Relaxed point defects in BaYAuTe3 (Cmcm)

Each is one defect in a periodic cell, named by the atoms that it adds and removes. Nearby atoms may have rearranged, and its site needn't be the most stable one. Unless it was free, the lattice is the bulk crystal's, which may come from another functional.

Te in place of one Y atom (Au8Ba8Te25Y7, charge +1), relaxed in r2SCAN+rVV10:
48
Lattice="-6.6819 -7.4644 0 4.4546 0 11.4053 -11.1365 7.4644 0" pbc="T T T"
Y -8.908 0.003 -0.001
Y -4.531 -0.024 0.016
Te -2.18 -2.082 0.464
Te -11.136 -2.104 0.576
Te -6.708 -2.127 0.571
Te -8.928 5.471 0.552
Te -6.735 -6.443 2.813
Au -2.506 -0.712 2.83
Au -6.782 -0.558 2.816
Te -4.514 1.143 2.85
Te -13.296 1.216 2.834
Te -8.934 1.199 2.837
Ba -8.919 -3.672 2.85
Ba -4.506 -3.682 2.884
Au -11.116 -0.572 2.864
Au -15.41 -0.543 2.931
Ba -6.673 3.843 2.901
Ba -11.115 3.925 2.87
Te -6.705 -2.093 5.12
Te -2.238 -2.127 5.149
Te -11.137 -2.074 5.171
Te -8.885 5.378 5.177
Y -13.351 0.041 5.635
Y -8.902 0.025 5.684
Y -4.461 -0.024 5.72
Y -0.015 -0.042 5.768
Te -4.484 -5.374 6.22
Te -11.127 2.127 6.249
Te -2.223 2.073 6.225
Te -6.658 2.095 6.279
Ba -2.248 -3.927 8.523
Ba -6.696 -3.842 8.496
Au 2.046 0.544 8.467
Au -2.242 0.576 8.532
Ba -8.858 3.684 8.514
Ba -4.44 3.67 8.547
Te -4.427 -1.198 8.566
Te -0.067 -1.215 8.567
Te -8.852 -1.142 8.55
Au -6.584 0.555 8.575
Au -10.862 0.71 8.561
Te -6.631 6.439 8.589
Te -4.438 -5.472 10.845
Te -6.659 2.128 10.824
Te -2.225 2.108 10.822
Te -11.183 2.087 10.931
Te -2.225 -7.462 11.402
Y -8.835 0.026 11.385

Te in place of one Y atom (Au8Ba8Te25Y7, charge -1), relaxed in r2SCAN+rVV10:
48
Lattice="-6.6819 -7.4644 0 4.4546 0 11.4053 -11.1365 7.4644 0" pbc="T T T"
Y -4.625 -0.203 0.119
Te -8.878 5.67 0.503
Te -6.846 -2.256 0.584
Te -11.129 -2.099 0.564
Te -2.602 -2.316 0.68
Ba -11.177 4.099 2.688
Te -6.839 -6.458 2.794
Au -6.854 -0.583 2.762
Te -13.264 1.239 2.797
Te -8.988 1.224 2.812
Ba -6.751 3.91 2.791
Ba -8.997 -3.708 2.878
Au -2.646 -0.729 2.889
Au -11.154 -0.59 2.874
Te -4.636 1.171 2.883
Ba -4.586 -3.805 2.954
Au -15.519 -0.38 2.952
Te -6.731 -2.081 5.099
Te -8.885 5.39 5.101
Te -11.166 -2.086 5.169
Te -2.235 -2.146 5.189
Y -13.344 0.065 5.581
Y -4.443 -0.049 5.721
Y -8.917 0.054 5.656
Y -0.016 -0.056 5.758
Te -11.119 2.143 6.195
Te -2.215 2.084 6.232
Te -4.458 -5.393 6.307
Te -6.628 2.074 6.305
Ba -8.751 3.875 8.439
Ba -6.666 -3.899 8.517
Te -4.372 -1.31 8.539
Te -8.746 -1.193 8.479
Au 1.937 0.379 8.486
Au -2.365 0.597 8.531
Au -10.595 0.81 8.538
Te -0.21 -1.289 8.555
Au -6.474 0.523 8.623
Ba -4.415 3.744 8.569
Te -6.576 6.581 8.571
Ba -2.147 -4.317 8.852
Te -10.607 2.368 10.749
Te -2.212 2.08 10.824
Te -6.511 2.196 10.801
Te -4.676 -5.579 10.895
Te -2.307 -7.285 11.335
Y -8.751 0.116 11.252
Y -4.444 -0.016 11.358

Te in place of one Y atom (Au8Ba8Te25Y7, charge -3), loosely relaxed in r2SCAN+rVV10:
48
Lattice="-6.6819 -7.4644 0 4.4546 0 11.4053 -11.1365 7.4644 0" pbc="T T T"
Y -8.791 0.01 0.014
Te -6.554 -1.974 0.638
Te -11.122 -1.942 0.599
Te -8.784 5.36 0.604
Te -2.445 -2.447 0.653
Ba -11.137 3.994 2.701
Te -6.791 -6.436 2.779
Au -2.442 -0.712 2.762
Ba -6.624 3.86 2.815
Ba -4.541 -3.802 2.891
Au -15.632 -0.478 2.87
Te -4.491 1.14 2.879
Te -13.316 1.171 2.853
Te -8.941 1.235 2.87
Ba -8.823 -3.624 3.022
Au -11.115 -0.559 2.976
Au -6.851 -0.531 2.968
Te -2.186 -2.146 5.137
Te -8.837 5.323 5.094
Te -11.035 -2.143 5.177
Te -6.605 -2.094 5.207
Y 0.093 -0.049 5.595
Y -13.241 -0.068 5.69
Y -8.847 0.035 5.725
Y -4.347 -0.041 5.688
Te -4.341 -5.402 6.282
Te -2.147 2.043 6.252
Te -11.086 2.097 6.257
Te -6.572 2.076 6.281
Au 1.911 0.411 8.371
Te -6.51 6.13 8.411
Ba -6.699 -3.906 8.461
Te -8.855 -1.218 8.535
Te -0.196 -1.244 8.517
Au -11.07 0.525 8.545
Ba -8.868 3.694 8.519
Te -4.473 -1.23 8.568
Au -6.713 0.54 8.555
Au -2.464 0.591 8.557
Ba -4.382 3.577 8.664
Ba -2.27 -4.075 8.787
Te -3.317 -6.803 10.62
Te -10.932 2.154 10.746
Te -2.098 2.038 10.842
Te -6.597 2.057 10.838
Te -4.861 -4.62 11.219
Y 0.389 0.023 11.346
Y -8.978 0.03 11.374

Te in place of one Y atom (Au8Ba8Te25Y7, charge -2, atomic moments summing to 0.6 μB), loosely relaxed in r2SCAN+rVV10:
48
Lattice="-6.6819 -7.4644 0 4.4546 0 11.4053 -11.1365 7.4644 0" pbc="T T T"
Y -8.799 0.006 0.009
Te -2.429 -2.382 0.522
Te -11.109 -1.967 0.597
Te -6.56 -1.993 0.628
Te -8.79 5.388 0.604
Au -2.44 -0.739 2.743
Ba -11.105 3.986 2.707
Te -6.794 -6.449 2.782
Ba -6.631 3.856 2.819
Ba -4.543 -3.801 2.903
Au -15.62 -0.476 2.889
Te -4.48 1.12 2.863
Te -13.316 1.195 2.855
Te -8.938 1.219 2.859
Ba -8.831 -3.62 3.046
Au -11.138 -0.553 2.965
Au -6.837 -0.539 2.954
Te -2.207 -2.162 5.106
Te -8.832 5.336 5.108
Te -11.047 -2.127 5.18
Te -6.609 -2.094 5.204
Y 0.077 -0.05 5.598
Y -13.243 -0.06 5.678
Y -8.847 0.041 5.722
Y -4.362 -0.038 5.697
Te -11.091 2.116 6.248
Te -4.372 -5.431 6.326
Te -2.155 2.044 6.255
Te -6.574 2.083 6.271
Au 1.932 0.389 8.443
Te -6.453 6.165 8.428
Ba -6.708 -3.872 8.475
Te -0.192 -1.266 8.478
Te -8.859 -1.188 8.547
Au -6.673 0.527 8.536
Au -11.02 0.601 8.544
Ba -8.855 3.694 8.484
Te -4.446 -1.24 8.568
Au -2.427 0.585 8.561
Ba -4.387 3.57 8.656
Ba -2.276 -4.065 8.771
Te -3.314 -6.914 10.687
Te -6.615 2.048 10.83
Te -2.131 2.065 10.84
Te -10.971 2.182 10.818
Te -4.83 -4.684 11.249
Y 0.267 0.037 11.302
Y -8.956 0.02 11.397

Te in place of one Au atom (Au7Ba8Te25Y8, charge +1), relaxed in r2SCAN+rVV10:
48
Lattice="-6.6819 -7.4644 0 4.4546 0 11.4053 -11.1365 7.4644 0" pbc="T T T"
Y -17.721 0.023 0.018
Y -13.329 0.014 0.067
Te -6.546 -2.076 0.435
Te -2.161 -2.05 0.53
Te -8.843 5.363 0.549
Te -11.085 -2.099 0.598
Ba -8.961 -3.907 2.832
Ba -4.391 -3.508 2.829
Au -15.529 -0.564 2.81
Au -2.124 -0.47 2.813
Te -9.284 1.297 2.8
Ba -6.69 3.729 2.84
Ba -11.154 4.064 2.837
Te -6.561 -6.285 2.876
Au -11.591 -0.677 2.877
Te -4.46 1.022 2.862
Te -13.416 1.29 2.864
Te -7.477 -0.878 2.957
Te -11.092 -2.145 5.117
Te -2.169 -2.052 5.143
Te -8.858 5.375 5.124
Te -6.495 -2.208 5.344
Y -13.323 -0.019 5.67
Y 0.069 0.009 5.729
Y -8.975 -0.021 5.825
Y -4.325 0.058 5.754
Te -6.679 2.032 6.22
Te -11.09 2.109 6.21
Te -4.415 -5.364 6.293
Te -2.146 2.13 6.306
Ba -2.173 -3.895 8.477
Te -4.446 -1.238 8.537
Au -11.049 0.563 8.463
Au -6.593 0.559 8.546
Au -2.333 0.552 8.542
Ba -8.868 3.676 8.497
Ba -4.457 3.671 8.513
Te -8.864 -1.165 8.601
Te -0.036 -1.163 8.591
Au 2.11 0.544 8.573
Te -6.664 6.376 8.555
Ba -6.667 -3.889 8.654
Te -4.329 -5.327 10.83
Te -11.066 2.111 10.781
Te -6.675 2.127 10.799
Te -2.231 2.055 10.854
Y -4.521 0.034 11.269
Y 0.158 0.086 11.385

Te in place of one Au atom (Au7Ba8Te25Y8, charge +3), loosely relaxed in r2SCAN+rVV10:
48
Lattice="-6.6819 -7.4644 0 4.4546 0 11.4053 -11.1365 7.4644 0" pbc="T T T"
Y -17.727 -0.013 0.033
Y -13.449 -0.007 0.005
Te -11.243 -2.185 0.54
Te -6.636 -2.18 0.533
Te -2.165 -2.157 0.539
Te -8.895 5.323 0.615
Te -6.683 -0.016 2.427
Te -6.635 -6.177 2.845
Ba -8.955 -3.48 2.829
Au -1.781 -0.699 2.809
Au -15.598 -0.485 2.836
Te -9.349 0.935 2.841
Te -13.355 1.195 2.832
Ba -4.333 -3.64 2.871
Au -11.611 -0.856 2.898
Te -4.041 1.087 2.887
Ba -6.76 3.731 2.945
Ba -11.102 3.892 2.903
Te -6.645 -1.789 4.793
Te -8.9 5.409 5.128
Te -11.157 -2.158 5.218
Te -2.223 -2.029 5.164
Y 0.054 0.049 5.641
Y -13.38 0.016 5.701
Y -9.032 0.029 5.846
Y -4.318 0.142 5.825
Te -11.141 2.118 6.233
Te -6.704 2.072 6.23
Te -4.468 -5.304 6.283
Te -2.148 2.185 6.399
Ba -2.175 -3.89 8.446
Te -4.473 -1.271 8.476
Te -0.045 -1.1 8.508
Au -11.019 0.549 8.507
Au -6.623 0.511 8.489
Ba -8.92 3.701 8.49
Te -8.871 -1.228 8.562
Au 2.158 0.586 8.587
Ba -4.522 3.679 8.596
Te -6.681 6.399 8.563
Ba -6.7 -3.937 8.718
Au -2.385 0.586 8.655
Te -11.129 2.127 10.791
Te -6.756 2.067 10.766
Te -4.322 -5.321 10.866
Te -2.25 1.876 11.066
Y -4.719 -0.059 11.204
Y 0.288 -0.014 11.257

Te in place of one Au atom (Au7Ba8Te25Y8, charge -1), loosely relaxed in r2SCAN+rVV10:
48
Lattice="-6.6819 -7.4644 0 4.4546 0 11.4053 -11.1365 7.4644 0" pbc="T T T"
Y -4.485 0.006 0.003
Te -6.693 -2.067 0.458
Te -2.206 -2.065 0.502
Te -8.874 5.403 0.522
Te -11.125 -2.081 0.553
Ba -4.425 -3.804 2.591
Te -9.025 1.436 2.713
Te -6.74 -6.452 2.808
Au -15.514 -0.497 2.842
Au -10.976 -0.512 2.823
Te -13.285 1.15 2.796
Te -4.448 1.336 2.766
Ba -11.173 4.031 2.818
Ba -8.783 -3.635 2.875
Au -2.701 -0.703 2.853
Ba -6.663 3.928 2.85
Te -7.144 -0.865 3.946
Te -2.213 -2.09 5.13
Te -11.118 -2.031 5.098
Te -8.914 5.402 5.129
Te -6.074 -2.96 5.379
Y -4.643 -0.095 5.538
Y -13.375 -0.013 5.671
Y -0.047 0.02 5.706
Y -9.161 0.328 5.708
Te -2.336 2.006 6.204
Te -6.714 2.24 6.251
Te -11.339 2.289 6.303
Te -4.399 -5.493 6.424
Te -8.875 -1.169 8.408
Au -11.009 0.595 8.437
Au -6.672 0.564 8.427
Te -4.428 -1.062 8.498
Te 0.064 -1.149 8.535
Ba -4.418 3.545 8.499
Ba -8.892 3.682 8.537
Te -6.547 6.245 8.519
Au -2.018 0.629 8.555
Ba -6.659 -3.856 8.674
Ba -2.269 -3.714 8.682
Au 2.441 0.459 8.713
Te -11.112 2.072 10.766
Te -6.699 2.089 10.76
Te -2.26 2.111 10.839
Te -4.449 -5.376 10.883
Y -13.335 0.004 11.334
Y -8.879 -0.01 11.315
Y -4.463 0.002 11.361

Te in place of one Au atom (Au7Ba8Te25Y8, charge -3), loosely relaxed in r2SCAN+rVV10:
48
Lattice="-6.6819 -7.4644 0 4.4546 0 11.4053 -11.1365 7.4644 0" pbc="T T T"
Te -6.672 -2.374 0.112
Y -8.711 -0.027 0.278
Y -4.674 -0.03 0.378
Te -2.294 -2.081 0.541
Te -11.043 -2.12 0.57
Te -8.856 5.379 0.58
Ba -8.536 -3.329 2.839
Au -11.278 -0.634 2.835
Te -13.342 1.234 2.811
Te -9.48 1.566 2.814
Ba -6.681 3.625 2.835
Te -6.755 -6.492 2.862
Ba -4.608 -3.695 2.879
Au -2.695 -0.73 2.868
Au -15.507 -0.452 2.872
Te -6.69 -0.362 2.861
Te -3.941 1.652 2.893
Ba -11.268 4.261 2.869
Te -11.059 -2.11 5.094
Te -8.893 5.371 5.141
Te -2.311 -2.075 5.214
Y -8.694 -0.021 5.352
Y -4.675 -0.032 5.419
Te -6.654 -2.385 5.608
Y -13.308 -0.045 5.644
Y -0.015 0.001 5.854
Te -6.689 2.171 6.201
Te -4.433 -5.434 6.254
Te -11.068 1.989 6.267
Te -2.285 1.993 6.277
Ba -2.249 -3.829 8.435
Te -9.001 -1.158 8.456
Au -6.837 0.537 8.457
Au 2.422 0.497 8.503
Ba -8.93 3.527 8.529
Ba -4.409 3.461 8.534
Te -6.639 6.132 8.526
Te -4.42 -0.947 8.571
Au -11.338 0.574 8.605
Au -1.924 0.628 8.587
Ba -6.612 -3.789 8.707
Te 0.099 -1.186 8.655
Te -4.486 -5.532 10.816
Te -6.64 2.029 10.782
Te -11.069 2.04 10.868
Te -2.233 2.143 10.894
Y -8.817 -0.064 11.33
Y -13.329 -0.007 11.318

Te in place of one Au atom (Au7Ba8Te25Y8, charge +2, atomic moments summing to 0.6 μB), loosely relaxed in r2SCAN+rVV10:
48
Lattice="-6.6819 -7.4644 0 4.4546 0 11.4053 -11.1365 7.4644 0" pbc="T T T"
Y -11.084 7.413 0.025
Te -6.706 -2.22 0.423
Te -11.239 -2.197 0.531
Te -2.199 -2.178 0.536
Te -8.907 5.311 0.628
Te -6.479 0.256 2.62
Te -6.675 -6.162 2.827
Ba -4.386 -3.596 2.816
Ba -8.917 -3.325 2.809
Au -1.701 -0.793 2.822
Te -9.343 0.854 2.795
Te -13.436 1.179 2.82
Au -11.664 -0.839 2.879
Au -15.676 -0.502 2.869
Te -3.827 1.15 2.882
Ba -11.107 3.795 2.899
Ba -6.757 3.74 2.957
Te -6.598 -1.681 4.79
Te -8.918 5.383 5.137
Te -11.159 -2.115 5.217
Te -2.247 -2.041 5.17
Y 0.053 0.041 5.631
Y -13.406 0.027 5.697
Y -9.051 0.095 5.812
Y -4.282 0.21 5.809
Te -4.479 -5.292 6.274
Te -11.184 2.147 6.269
Te -6.702 2.118 6.254
Te -2.106 2.232 6.392
Te -4.473 -1.248 8.421
Te -8.85 -1.233 8.508
Te -0.059 -1.131 8.486
Au -11.006 0.526 8.503
Au -6.625 0.528 8.505
Au 2.154 0.552 8.538
Ba -8.924 3.677 8.543
Ba -2.217 -3.914 8.577
Au -2.361 0.58 8.614
Ba -4.509 3.676 8.629
Te -6.685 6.372 8.552
Ba -6.668 -3.946 8.755
Te -11.125 2.047 10.807
Te -6.721 2.034 10.792
Te -4.411 -5.451 10.869
Te -2.265 1.933 11.022
Y -4.602 -0.12 11.211
Y 0.097 -0.11 11.297
Y -8.956 -0.043 11.385

Te in place of one Au atom (Au7Ba8Te25Y8, charge -2, atomic moments summing to 0.6 μB), loosely relaxed in r2SCAN+rVV10:
48
Lattice="-6.6819 -7.4644 0 4.4546 0 11.4053 -11.1365 7.4644 0" pbc="T T T"
Te -6.622 -2.385 0.185
Y -8.751 -0.061 0.209
Y -4.64 -0.032 0.316
Te -2.285 -2.084 0.543
Te -11.063 -2.124 0.567
Te -8.862 5.396 0.57
Ba -8.61 -3.416 2.822
Au -11.19 -0.598 2.836
Te -13.297 1.224 2.803
Te -9.407 1.59 2.775
Ba -6.673 3.783 2.839
Te -6.768 -6.515 2.867
Ba -4.541 -3.779 2.859
Au -2.735 -0.75 2.877
Au -15.487 -0.445 2.879
Te -6.992 -0.306 2.899
Te -4.064 1.577 2.91
Ba -11.261 4.277 2.879
Te -11.061 -2.107 5.089
Te -8.885 5.387 5.15
Te -2.291 -2.068 5.227
Y -8.747 -0.016 5.416
Te -6.585 -2.383 5.482
Y -4.619 -0.021 5.532
Y -13.302 -0.025 5.655
Y 0.004 0.007 5.858
Te -6.681 2.165 6.199
Te -4.419 -5.423 6.257
Te -11.066 2.013 6.27
Te -2.25 2.02 6.298
Te -8.959 -1.182 8.439
Au -6.808 0.543 8.446
Ba -2.238 -3.844 8.465
Au 2.386 0.488 8.495
Ba -8.918 3.546 8.531
Te -6.638 6.162 8.522
Te -4.421 -1.001 8.575
Au -11.274 0.542 8.588
Au -1.982 0.609 8.614
Ba -4.41 3.494 8.552
Ba -6.614 -3.815 8.67
Te 0.085 -1.181 8.654
Te -4.488 -5.517 10.818
Te -6.64 2.026 10.773
Te -11.069 2.033 10.85
Te -2.233 2.122 10.913
Y -8.821 -0.054 11.31
Y -13.333 -0.003 11.316

Ba in place of one Te atom (Au8Ba9Te23Y8, charge +2), loosely relaxed in r2SCAN+rVV10:
48
Lattice="-6.6819 -7.4644 0 4.4546 0 11.4053 -11.1365 7.4644 0" pbc="T T T"
Y -13.323 -0.01 0.142
Y -0.019 -0.007 0.092
Y -9.019 0.259 0.195
Y -4.34 0.325 0.203
Te -11.018 -2.066 0.649
Te -2.389 -2.071 0.594
Te -8.924 5.399 0.597
Au -6.647 -0.821 2.036
Au -2.189 -0.297 2.624
Ba -11.12 3.786 2.812
Te -6.648 -6.22 2.914
Au -15.615 -0.54 2.859
Au -11.147 -0.5 2.887
Te -13.388 1.166 2.935
Ba -6.677 3.857 2.865
Ba -8.992 -3.641 3.046
Ba -4.415 -3.56 3.007
Te -8.831 1.12 3.016
Te -4.545 1.127 3.078
Te -2.213 -1.982 5.024
Te -6.657 -2.032 5.1
Te -11.18 -2.116 5.197
Te -8.963 5.352 5.156
Y -13.386 -0.09 5.738
Y -8.885 -0.083 5.836
Y -0.041 -0.027 5.784
Y -4.483 -0.016 5.948
Te -4.558 -5.44 6.2
Te -11.047 2.032 6.162
Te -2.253 2.079 6.332
Te -6.685 2.059 6.391
Ba -2.223 -3.918 7.845
Au -11.173 0.57 8.44
Ba -6.72 -3.76 8.455
Au 2.255 0.573 8.51
Ba -8.925 3.641 8.516
Au -6.573 0.517 8.641
Au -2.241 0.554 8.585
Ba -4.471 3.682 8.578
Te -6.707 6.337 8.637
Te -8.908 -1.115 8.699
Te -0.017 -1.122 8.748
Te -4.365 -1.235 8.838
Te -4.37 -5.242 10.767
Te -11.119 2.044 10.818
Te -6.749 2.178 10.873
Te -2.206 2.176 10.861
Ba -2.059 -2.752 11.091

Ba in place of one Te atom (Au8Ba9Te23Y8, charge +4), loosely relaxed in r2SCAN+rVV10:
48
Lattice="-6.6819 -7.4644 0 4.4546 0 11.4053 -11.1365 7.4644 0" pbc="T T T"
Y -17.758 0.022 0.004
Y -3.831 0.572 0.01
Te -8.987 5.327 0.538
Te -11.196 -2.153 0.564
Te -2.553 -2.106 0.554
Au -2.02 -0.455 2.598
Au -15.525 -0.534 2.774
Te -8.972 0.998 2.808
Te -13.283 1.069 2.833
Ba -6.751 3.742 2.831
Ba -11.153 3.836 2.815
Te -6.624 -6.25 2.872
Au -11.149 -0.749 2.916
Te -4.472 1.025 2.893
Ba -9.072 -3.747 3.089
Ba -4.265 -3.859 3.184
Au -6.736 -0.383 3.308
Te -2.2 -2.002 5.036
Te -8.988 5.363 5.076
Te -6.663 -2.283 5.155
Te -11.249 -2.224 5.211
Y -8.966 -0.172 5.742
Y -13.408 -0.103 5.662
Y -0.043 -0.006 5.697
Y -4.472 -0.07 5.861
Te -11.092 1.955 6.104
Te -4.515 -5.48 6.333
Te -6.719 1.968 6.26
Te -2.283 2.08 6.278
Ba -2.132 -3.839 7.974
Ba -8.962 3.696 8.318
Au -2.276 0.443 8.406
Au -11.052 0.623 8.518
Ba -6.755 -3.899 8.581
Te -8.928 -1.196 8.594
Au -6.616 0.489 8.55
Ba -4.483 3.581 8.581
Te -6.649 6.345 8.578
Te 0.088 -0.996 8.735
Au -4.238 -6.784 8.804
Te -4.426 -1.276 8.771
Te -6.982 2.238 10.731
Te -4.059 -4.884 10.829
Te -11.205 2.215 10.773
Te -2.233 1.652 10.969
Ba -1.922 -2.091 11.398
Y -9.079 -0.006 11.393
Y -5.017 0.247 11.378

Ba in place of one Te atom (Au8Ba9Te23Y8, charge +3, atomic moments summing to 0.5 μB), loosely relaxed in r2SCAN+rVV10:
48
Lattice="-6.6819 -7.4644 0 4.4546 0 11.4053 -11.1365 7.4644 0" pbc="T T T"
Y -17.805 0.002 0.014
Y -13.486 0.004 0.042
Y -3.981 0.507 0.083
Y -9.311 0.206 0.163
Te -11.194 -2.129 0.615
Te -2.458 -2.081 0.591
Te -8.981 5.355 0.562
Au -6.887 -0.93 2.586
Au -2.157 -0.347 2.656
Au -15.513 -0.556 2.828
Ba -11.146 3.82 2.825
Ba -6.728 3.789 2.846
Te -6.633 -6.267 2.866
Au -11.126 -0.621 2.913
Te -13.336 1.133 2.863
Ba -9.048 -3.74 3.026
Te -4.634 0.959 2.961
Te -8.884 1.054 2.961
Ba -4.396 -3.691 3.101
Te -2.219 -2.002 5.034
Te -8.99 5.358 5.121
Te -11.214 -2.182 5.19
Te -6.69 -2.128 5.15
Y -13.394 -0.099 5.663
Y -0.063 0 5.694
Y -8.941 -0.126 5.806
Y -4.497 -0.042 5.908
Te -11.086 1.994 6.139
Te -4.517 -5.469 6.283
Te -6.715 2.01 6.336
Te -2.296 2.105 6.266
Ba -2.136 -3.857 7.941
Au -2.236 0.402 8.345
Ba -8.929 3.675 8.423
Ba -6.745 -3.884 8.504
Au -11.01 0.602 8.497
Te -8.882 -1.18 8.648
Au -6.536 0.533 8.626
Ba -4.457 3.598 8.62
Te -6.631 6.349 8.575
Te 0.117 -1.003 8.703
Te -4.403 -1.262 8.837
Au 2.426 0.665 8.751
Te -4.161 -4.971 10.815
Te -11.198 2.162 10.779
Te -6.881 2.196 10.831
Te -2.236 1.797 10.886
Ba -1.875 -2.307 11.206

Ba in place of one Y atom (Au8Ba9Te24Y7, charge -1), loosely relaxed in r2SCAN+rVV10:
48
Lattice="-6.6819 -7.4644 0 4.4546 0 11.4053 -11.1365 7.4644 0" pbc="T T T"
Y -4.485 -0.002 0.039
Te -11.113 -2.094 0.572
Te -6.716 -2.115 0.582
Te -2.436 -2.203 0.667
Te -8.696 5.258 0.652
Ba -8.915 -3.644 2.82
Au -15.597 -0.495 2.824
Au -11.177 -0.538 2.836
Au -6.712 -0.532 2.825
Te -13.352 1.209 2.783
Te -8.925 1.185 2.835
Ba -11.139 3.896 2.828
Ba -4.499 -3.666 2.938
Au -2.225 -0.58 2.866
Te -4.453 1.146 2.884
Ba -6.633 3.811 2.924
Te -6.713 -6.285 3.056
Te -11.1 -2.077 5.115
Te -6.712 -2.078 5.126
Te -8.924 5.385 5.106
Te -2.23 -2.116 5.186
Y -13.359 0.032 5.597
Y -8.913 0.03 5.673
Y -4.444 -0.028 5.724
Y -0.003 -0.028 5.805
Te -11.127 2.119 6.209
Te -4.439 -5.38 6.291
Te -6.649 2.079 6.271
Te -2.259 2.085 6.286
Te -6.653 6.283 8.341
Ba -6.725 -3.808 8.481
Te -8.915 -1.144 8.513
Au -11.154 0.583 8.527
Ba -8.86 3.664 8.46
Ba -2.228 -3.891 8.572
Te -4.443 -1.183 8.564
Te -0.011 -1.207 8.62
Au -6.664 0.533 8.575
Au -2.191 0.536 8.555
Au 2.238 0.498 8.57
Ba -4.452 3.64 8.579
Te -4.67 -5.259 10.743
Te -10.928 2.2 10.729
Te -6.646 2.115 10.817
Te -2.249 2.087 10.825
Y -8.874 0 11.363
Y -4.455 -0.001 11.403
Ba 4.451 0 11.401

Ba in place of one Au atom (Au7Ba9Te24Y8, charge +1), loosely relaxed in r2SCAN+rVV10:
48
Lattice="-6.6819 -7.4644 0 4.4546 0 11.4053 -11.1365 7.4644 0" pbc="T T T"
Y -13.354 -0.014 0.059
Te -6.611 -2.132 0.366
Te -11.12 -2.13 0.535
Te -2.181 -2.131 0.53
Te -8.867 5.339 0.588
Te -6.878 -6.364 2.829
Ba -4.506 -3.834 2.834
Au -2.769 -0.798 2.841
Au -15.81 -0.482 2.817
Te -3.96 1.596 2.836
Ba -11.2 3.939 2.842
Ba -8.756 -3.264 2.863
Au -11.517 -0.754 2.865
Ba -6.482 -0.136 2.865
Te -13.435 1.136 2.889
Te -9.335 1.151 2.861
Ba -6.722 3.851 2.851
Te -2.175 -2.114 5.149
Te -8.865 5.357 5.099
Te -11.126 -2.15 5.191
Te -6.59 -2.156 5.354
Y -13.345 -0.036 5.742
Y 0.112 0.02 5.656
Y -4.214 0.021 5.82
Y -9 -0.035 5.88
Te -6.64 1.977 6.156
Te -4.396 -5.373 6.283
Te -11.142 2.086 6.262
Te -2.114 2.114 6.323
Te -0.011 -1.176 8.469
Au -11.148 0.511 8.512
Au -6.656 0.551 8.521
Ba -8.902 3.616 8.464
Ba -6.642 -3.872 8.595
Ba -2.192 -3.86 8.564
Te -8.9 -1.197 8.637
Te -4.446 -1.195 8.554
Au 2.162 0.527 8.561
Au -2.291 0.574 8.573
Ba -4.442 3.605 8.551
Te -6.687 6.27 8.576
Te -4.342 -5.377 10.8
Te -11.073 2.071 10.805
Te -6.718 2.111 10.783
Te -2.195 1.992 10.939
Y 0.221 -0.01 11.231
Y -4.567 0.029 11.282
Y -13.263 -0.011 11.399

Y in place of one Te atom (Au8Ba8Te23Y9, charge +1), loosely relaxed in r2SCAN+rVV10:
48
Lattice="-6.6819 -7.4644 0 4.4546 0 11.4053 -11.1365 7.4644 0" pbc="T T T"
Y -13.489 0.061 0.049
Y -9.057 0.138 0.152
Te -9.135 5.548 0.539
Te -2.712 -2.176 0.604
Te -11.262 -1.977 0.633
Au -6.576 -0.804 1.722
Au -2.212 -0.441 2.595
Ba -11.149 3.869 2.768
Ba -6.701 3.878 2.824
Te -6.661 -6.451 2.926
Au -15.297 -0.612 2.895
Au -10.808 -0.601 2.949
Te -13.247 1.155 2.889
Ba -8.951 -3.691 3.033
Te -4.564 1.079 2.991
Te -8.75 1.154 2.951
Ba -4.491 -3.839 3.181
Te -2.323 -2.114 5.088
Te -6.682 -2.047 5.096
Te -11.204 -2.147 5.19
Te -9.019 5.3 5.15
Y -13.431 -0.125 5.644
Y -8.911 -0.073 5.766
Y -0.197 -0.13 5.769
Y -4.517 -0.042 5.912
Te -11.081 2.021 6.14
Te -4.664 -5.653 6.306
Te -2.294 2.086 6.271
Te -6.708 2.059 6.403
Ba -2.345 -4.207 8.004
Ba -6.641 -3.797 8.478
Au -10.893 0.631 8.482
Ba -8.903 3.744 8.538
Te -6.615 6.438 8.545
Te -8.8 -1.112 8.65
Au -6.316 0.523 8.626
Au -2.18 0.717 8.562
Ba -4.458 3.731 8.612
Te -0.287 -1.332 8.734
Te -4.234 -1.268 8.838
Au 2.065 0.544 9.094
Te -11.276 2.127 10.839
Te -6.761 2.155 10.85
Te -2.234 2.206 10.863
Y -1.65 -2.62 11.09
Te -4.047 -4.545 11.168
Y 4.097 0.121 11.338
Y 0.314 0.56 11.399

Y in place of one Te atom (Au8Ba8Te23Y9, charge +3), loosely relaxed in r2SCAN+rVV10:
48
Lattice="-6.6819 -7.4644 0 4.4546 0 11.4053 -11.1365 7.4644 0" pbc="T T T"
Y -6.667 -7.391 0.112
Y -4.115 0.372 0.138
Y -13.444 0.055 0.168
Y -9.199 0.176 0.169
Te -2.253 -2.027 0.576
Te -8.96 5.421 0.604
Te -11.213 -2.07 0.66
Au -6.621 -0.856 1.595
Au -2.171 -0.245 2.623
Ba -4.45 -3.489 2.901
Au -15.539 -0.563 2.888
Au -11.161 -0.511 2.917
Ba -11.068 3.726 2.853
Ba -6.723 3.801 2.877
Te -6.615 -6.225 2.981
Ba -9.017 -3.669 2.996
Te -8.742 0.92 2.985
Te -4.639 0.959 3.03
Te -13.409 1.207 2.971
Te -2.233 -2.044 4.962
Te -11.2 -2.171 5.198
Te -6.666 -2.167 5.167
Te -8.985 5.322 5.181
Y -13.403 -0.139 5.726
Y -0.116 -0.087 5.746
Y -8.857 -0.197 5.86
Y -4.504 -0.132 5.931
Te -11.005 1.92 6.156
Te -4.62 -5.553 6.284
Te -2.326 2.026 6.296
Te -6.664 1.971 6.389
Ba -2.2 -3.94 7.734
Ba -6.77 -3.823 8.476
Au -2.236 0.447 8.474
Ba -8.908 3.647 8.471
Au -11.104 0.649 8.583
Ba -4.466 3.608 8.608
Au -4.13 -6.694 8.718
Au -6.619 0.482 8.665
Te -6.643 6.36 8.662
Te -0.038 -1.188 8.848
Te -8.943 -1.126 8.758
Te -4.347 -1.342 8.897
Y -2.088 -2.509 10.805
Te -11.3 2.364 10.817
Te -4.229 -4.97 10.874
Te -2.222 1.981 10.887
Te -6.815 2.185 10.861
